Relaxed surfaces of Y3ZrN4 (Cmmm)

Miller indices refer to the conventional cell with roughly a = 6.8 Å, b = 9.6 Å, c = 3.4 Å. A slab's termination, or an adsorbate's site, needn't be the most stable one. Unless it was free, the lattice is the bulk crystal's, which may come from another functional.

A (311) slab (24 N, 18 Y and 6 Zr atoms), relaxed in r2SCAN+rVV10 with the first 18 atoms held:
48
Lattice="6.7732 0 0 -1.7002 8.7926 0 0 0 26.3771" pbc="T T F"
Y 0 0 11.342
Y 3.387 0 11.342
N 3.324 7.107 11.82
N 0.042 7.137 11.879
Zr 1.692 5.534 12.265
Y 5.078 5.534 12.265
N 3.342 3.932 12.652
N 0.06 3.961 12.711
Y 1.697 2.276 13.189
Y 5.084 2.276 13.189
N 0.053 0.62 13.725
N 3.335 0.591 13.666
Zr 0.003 7.81 14.112
Y 3.389 7.81 14.112
N 1.652 6.208 14.498
N 5.143 6.237 14.557
Y 0.008 4.552 15.035
Y 3.395 4.552 15.035
Y 5.036 3.859 7.651
N -0.269 2.385 8.196
N 3.55 2.465 8.362
Y 1.676 1.082 8.503
Zr 5.071 0.946 8.826
N 1.698 8.189 9.054
N 5.022 8.215 9.108
Y 3.348 6.543 9.482
Y 0.01 6.605 9.508
N 5.01 4.82 9.76
N 1.766 4.914 10.149
Y 0.034 3.314 10.373
Zr 3.321 3.302 10.385
N 5.049 1.637 10.833
N 1.744 1.718 10.771
N 1.682 2.912 15.494
N 5.126 2.869 15.62
Zr -0.01 1.2 15.994
Y 3.404 1.265 15.985
N 3.467 8.432 16.33
N -0.052 8.533 16.528
Y 1.749 6.857 16.844
Y 5.075 6.752 16.923
N -0.155 5.049 17.311
N 3.407 5.207 17.254
Zr 5.154 3.395 17.662
Y 1.714 3.713 17.755
N 0.062 2.058 18.024
N 3.3 2.124 18.175
Y 1.711 0.712 18.684

A (110) slab (24 N, 18 Y and 6 Zr atoms), relaxed in r2SCAN+rVV10:
48
Lattice="5.8681 0 0 0 6.7651 0 0 0 31.9175" pbc="T T F"
Y 5.648 0.147 7.833
Y 2.835 4.958 7.822
N 1.707 6.6 8.859
N 4.661 5.257 9.1
N 2.179 3.496 9.236
N 4.829 1.564 9.297
Y 1.046 1.742 10.272
Zr 3.932 3.288 10.353
Y 0.929 5.054 10.406
Zr 3.958 0.012 10.534
N 2.974 1.691 11.699
N 5.818 3.366 11.724
N 2.941 5.109 11.781
N 5.765 6.755 11.763
Y 1.921 0.004 13.194
Y 4.888 1.703 13.203
Y 1.937 3.391 13.185
Y 4.859 5.057 13.201
N 3.957 0.001 14.62
N 0.903 1.695 14.641
N 3.951 3.381 14.615
N 0.9 5.073 14.644
Zr 5.832 0.001 15.958
Y 2.906 1.693 15.954
Zr 5.847 3.383 15.96
Y 2.906 5.075 15.963
N 4.912 1.691 17.273
N 1.855 3.384 17.297
N 4.909 5.078 17.277
N 1.86 6.763 17.303
Y 3.874 0.008 18.733
Y 0.952 1.675 18.716
Y 3.89 3.387 18.724
Y 0.923 5.085 18.714
N 2.87 1.726 20.136
N 0.046 3.372 20.154
N 2.837 5.074 20.219
N 5.861 6.748 20.194
Zr 1.853 3.395 21.383
Y 4.883 1.672 21.511
Y 4.765 5.124 21.646
Zr 1.879 6.671 21.564
N 0.982 4.947 22.621
N 3.632 0.114 22.682
N 1.15 1.874 22.817
N 4.104 3.218 23.059
Y 2.976 1.575 24.095
Y 0.163 3.529 24.085

A (221) slab (20 N, 15 Y and 5 Zr atoms), relaxed in r2SCAN+rVV10 with the first 16 atoms held:
40
Lattice="5.8681 0 0 1.9371 8.7435 0 0 0 25.0381" pbc="T T F"
N 4.832 4.851 10.843
Y 5.868 2.617 10.901
Zr 3.903 6.989 10.901
N 1.036 0.384 10.959
N 2.018 6.142 11.936
N 3.85 1.71 12.01
Y 2.934 3.926 11.973
Y 6.837 8.297 11.973
Zr 1.966 0.863 13.044
Y 5.868 5.234 13.044
N 4.832 7.468 12.986
N 1.036 3.001 13.102
N 0.081 0.015 14.079
Y 4.9 2.171 14.116
Y 2.934 6.543 14.116
N 3.85 4.327 14.152
Y 0.821 2.997 7.68
Y 4.702 7.358 7.716
N 1.77 0.789 7.754
N 5.583 5.132 7.797
N 4.937 2.315 8.816
Y 0.042 0.02 8.86
Zr 4.021 4.417 8.935
N 3.055 6.535 8.892
N 1.99 3.518 9.618
Y 2.946 1.326 9.697
Y 6.888 5.694 9.714
N 5.762 7.824 9.715
N 2.913 1.35 15.288
Zr 1.946 3.451 15.268
N 6.905 5.623 15.331
Y 5.812 7.845 15.262
Y 0.922 0.405 16.215
N 5.813 2.575 16.245
Y 4.838 4.751 16.214
N 3.757 6.898 16.265
N 2.925 3.984 17.147
Zr 2.068 6.163 17.099
N 7.003 8.114 17.247
Y 4.003 1.809 17.259

A (111) slab (32 N, 24 Y and 8 Zr atoms), relaxed in r2SCAN+rVV10:
64
Lattice="6.7732 0 0 -3.3564 11.246 0 0 0 26.8473" pbc="T T F"
Y -0.021 0.417 7.714
Y 1.777 6.026 7.684
N 1.607 1.673 8.52
N 5.127 1.72 8.492
N 0.277 7.322 8.54
N 3.204 7.355 8.506
Y -1.628 8.591 8.992
Zr 3.413 2.86 9.164
Y -0.023 3.169 9.191
Zr 1.71 8.682 9.337
N 1.782 4.648 9.567
N 3.392 10.28 9.594
N 0.069 10.078 9.876
N 5.012 4.446 10.007
Y 1.71 0.424 10.481
Y 5.062 0.461 10.503
Y -0.021 6.127 10.521
Y 3.444 6.085 10.484
N 3.407 2.084 11.132
N -1.735 7.712 11.208
N -0.063 2.127 11.29
N 1.777 7.743 11.252
Y 1.692 3.569 12
Zr 5.096 3.579 11.995
Y -0.001 9.187 12.015
Zr 3.438 9.178 12.06
N -0.038 5.031 12.721
N 3.427 5.047 12.687
N -1.72 10.655 12.74
N 1.784 10.684 12.668
Y -0.011 1.012 13.407
Y 3.372 1.002 13.43
Y -1.683 6.628 13.44
Y 1.707 6.638 13.417
N 5.117 2.608 14.126
N 3.442 8.23 14.108
N 1.652 2.592 14.16
N -0.062 8.202 14.179
Y 3.387 4.071 14.847
Zr -1.716 9.707 14.788
Y 1.724 9.699 14.833
Zr -0.017 4.061 14.853
N -1.632 5.513 15.558
N -0.055 11.143 15.595
N -3.316 11.174 15.639
N 1.672 5.556 15.715
Y 5.099 1.512 16.326
Y 0.016 7.178 16.344
Y 1.634 1.554 16.363
Y 3.369 7.215 16.367
N 0.067 3.194 16.84
N 1.653 8.808 16.971
N 3.296 2.992 17.28
N -1.67 8.605 17.253
Zr 0.012 10.203 17.51
Y 5.102 4.47 17.657
Zr 1.666 4.78 17.683
Y 3.35 10.295 17.855
N 1.874 0.285 18.342
N 4.802 0.318 18.307
N 3.471 5.966 18.328
N -0.048 5.919 18.355
Y -1.674 7.223 19.133
Y 3.302 1.614 19.163
